Relaxed structures from a DFT study of the reaction SiH3* → SiH3(g) (desorption of a radical) at a surface C atom on otherwise H-covered 4H-SiC(000-1)

They can include metastable forms and reference structures, such as a clean host or a free molecule. Learned potentials proposed many of the starting structures, and made any amorphous part.

A slab (C48H26Si49), relaxed in r2SCAN+rVV10 with the first 36 atoms held:
123
Lattice="10.6518 0 0 -5.3259 9.2247 0 0 0 25" pbc="T T F"
H 3.551 0 6
H 8.877 0 6
H 0.888 1.538 6
H 6.213 1.538 6
H -1.775 3.075 6
H 3.551 3.075 6
H 0.888 4.612 6
H 6.213 4.612 6
H -1.775 6.15 6
H 3.551 6.15 6
H -4.438 7.687 6
H 0.888 7.687 6
Si 3.551 0 7.49
Si 8.877 0 7.49
Si 0.888 1.538 7.49
Si 6.213 1.538 7.49
Si -1.775 3.075 7.49
Si 3.551 3.075 7.49
Si 0.888 4.612 7.49
Si 6.213 4.612 7.49
Si -1.775 6.15 7.49
Si 3.551 6.15 7.49
Si -4.438 7.687 7.49
Si 0.888 7.687 7.49
C 0 0 8.117
C 5.326 0 8.117
C 2.663 1.538 8.117
C 7.989 1.538 8.117
C 0 3.075 8.117
C 5.326 3.075 8.117
C -2.663 4.612 8.117
C 2.663 4.612 8.117
C 0 6.15 8.117
C 5.326 6.15 8.117
C -2.663 7.687 8.117
C 2.663 7.687 8.117
Si 0 0.001 10.007
Si 5.326 0 10.007
Si 2.663 1.538 10.008
Si 7.988 1.537 10.007
Si 0 3.075 10.007
Si 5.325 3.075 10.008
Si -2.664 4.612 10.007
Si 2.663 4.612 10.008
Si 0 6.149 10.007
Si 5.326 6.15 10.007
Si -2.663 7.688 10.007
Si 2.663 7.687 10.007
C 3.551 0.001 10.643
C 8.876 0 10.64
C 0.888 1.538 10.643
C 6.213 1.537 10.643
C -1.776 3.075 10.64
C 3.551 3.075 10.644
C 0.888 4.611 10.643
C 6.213 4.612 10.643
C -1.775 6.15 10.64
C 3.551 6.149 10.642
C -4.438 7.687 10.64
C 0.888 7.687 10.64
Si 3.55 0 12.526
Si 8.877 0 12.522
Si 0.888 1.537 12.526
Si 6.214 1.538 12.526
Si -1.776 3.075 12.522
Si 3.551 3.075 12.528
Si 0.888 4.613 12.526
Si 6.213 4.612 12.526
Si 3.55 6.149 12.526
Si -1.776 6.15 12.523
Si -4.438 7.688 12.523
Si 0.888 7.687 12.522
C 1.775 -0.001 13.154
C 7.101 -0.001 13.151
C -0.889 1.538 13.151
C 4.437 1.54 13.162
C 1.778 3.075 13.162
C 7.102 3.075 13.154
C -0.888 4.612 13.152
C 4.437 4.61 13.162
C -3.551 6.15 13.152
C 1.775 6.15 13.154
C -0.887 7.687 13.152
C 4.439 7.688 13.151
Si 9.763 1.538 15.041
Si 7.103 3.075 15.045
Si -0.889 4.612 15.042
Si -3.55 6.151 15.042
Si 1.775 6.151 15.045
Si -0.887 7.687 15.042
Si 4.439 7.688 15.041
Si -3.552 9.223 15.045
Si 1.776 9.224 15.041
Si 4.439 1.537 15.053
Si 1.774 3.075 15.054
Si 4.438 4.613 15.054
C 8.877 0 15.638
C 0.885 1.536 15.639
C 6.217 1.536 15.639
C -1.774 3.075 15.64
C 0.886 4.614 15.64
C 6.216 4.613 15.64
C -1.775 6.15 15.639
C 3.55 6.153 15.639
C -4.439 7.687 15.64
C 0.887 7.688 15.64
C -1.776 9.223 15.64
C 3.551 3.075 15.705
H 8.877 0 16.739
H 0.871 1.525 16.738
H 6.232 1.53 16.738
H -1.773 3.075 16.741
H 0.873 4.624 16.74
H 6.231 4.619 16.74
H -1.776 6.15 16.74
H 3.548 6.17 16.738
H 0.887 7.69 16.741
H 6.212 7.685 16.741
H -1.778 9.207 16.74
Si 3.551 3.074 17.564
H 2.805 1.918 18.133
H 4.925 3.007 18.133
H 2.922 4.298 18.133
